Relaxed structures from a DFT study of one Li atom on free-standing monolayer 1T-TiS2 with two S vacancies, one in each face and as close as they can be

They can include metastable forms and reference structures, such as a clean host or a free molecule. Learned potentials proposed many of the starting structures, and made any amorphous part.

A slab (LiS30Ti16, net moment 3 μB), relaxed in r2SCAN+rVV10:
47
Lattice="13.645 0 0 -6.8225 11.8169 0 0 0 17" pbc="T T F"
S 4.385 2.539 6.41
S 10.99 2.575 6.408
S 7.686 2.495 6.476
S -0.841 5.423 6.503
S 2.582 5.402 6.48
S 5.985 5.424 6.501
S 9.333 5.401 6.453
S 7.711 8.252 6.45
S -2.549 8.367 6.495
S 0.844 8.361 6.489
S 4.241 8.394 6.547
S -0.858 11.347 6.473
S 2.608 11.278 6.541
S 0.805 2.319 6.647
S -4.443 11.353 6.669
Ti 2.862 1.64 7.76
Ti 6.077 1.494 7.924
Ti 9.281 1.462 7.864
Ti -1.097 1.928 7.857
Ti 0.915 4.498 7.91
Ti -2.635 4.58 7.883
Ti -4.183 7.252 7.916
Ti 2.478 7.293 7.916
Ti 5.932 7.349 7.942
Ti -0.86 7.392 7.867
Ti -5.715 9.904 7.928
Ti -2.493 10.347 7.912
Ti 0.736 10.314 7.897
Ti 4.33 4.522 7.957
Ti 7.632 4.467 7.953
Ti 3.967 10.128 8.071
S 11.279 0.472 9.162
S 6.024 9.519 9.182
S 4.24 0.527 9.293
S 7.691 0.474 9.348
S 2.572 3.397 9.295
S 9.354 3.449 9.338
S 7.669 6.387 9.348
S -0.872 9.335 9.346
S 5.977 3.454 9.353
S -0.888 3.562 9.404
S -2.53 6.417 9.377
S 0.823 6.395 9.354
S 4.243 6.417 9.379
S -4.178 9.253 9.402
S 2.433 9.28 9.436
Li 11.034 2.374 10.592

A slab (LiS30Ti16, net moment 1 μB), relaxed in r2SCAN+rVV10:
47
Lattice="13.645 0 0 -6.8225 11.8169 0 0 0 17" pbc="T T F"
S 7.723 2.535 6.416
S 4.423 2.557 6.358
S 11.065 2.598 6.368
S 2.628 5.412 6.412
S 6.053 5.429 6.418
S 9.406 5.436 6.394
S 7.783 8.293 6.377
S 0.904 8.401 6.44
S 4.313 8.391 6.4
S -0.824 11.393 6.409
S 2.597 11.36 6.395
S -0.781 5.463 6.451
S -2.484 8.409 6.454
S 0.85 2.337 6.618
S -4.376 11.388 6.618
Ti 2.908 1.681 7.731
Ti 9.342 1.531 7.821
Ti 2.557 7.306 7.822
Ti 5.995 7.326 7.828
Ti -0.791 7.424 7.815
Ti 3.997 10.192 7.808
Ti 0.783 10.383 7.822
Ti 6.131 1.532 7.881
Ti -1.045 1.959 7.852
Ti 0.955 4.521 7.878
Ti 4.39 4.545 7.882
Ti 7.734 4.464 7.901
Ti -2.571 4.601 7.852
Ti -4.118 7.279 7.857
Ti -5.647 9.942 7.858
Ti -2.422 10.39 7.878
S 11.282 0.466 9.071
S 6.042 9.547 9.071
S 7.75 0.504 9.294
S 4.296 0.565 9.256
S 2.634 3.442 9.256
S 6.038 3.489 9.295
S 9.421 3.473 9.266
S -0.845 3.595 9.35
S 0.895 6.439 9.29
S 7.718 6.425 9.267
S -2.469 6.454 9.325
S 4.307 6.465 9.296
S -4.134 9.293 9.35
S -0.801 9.375 9.29
S 2.553 9.356 9.33
Li 4.379 10.409 10.642
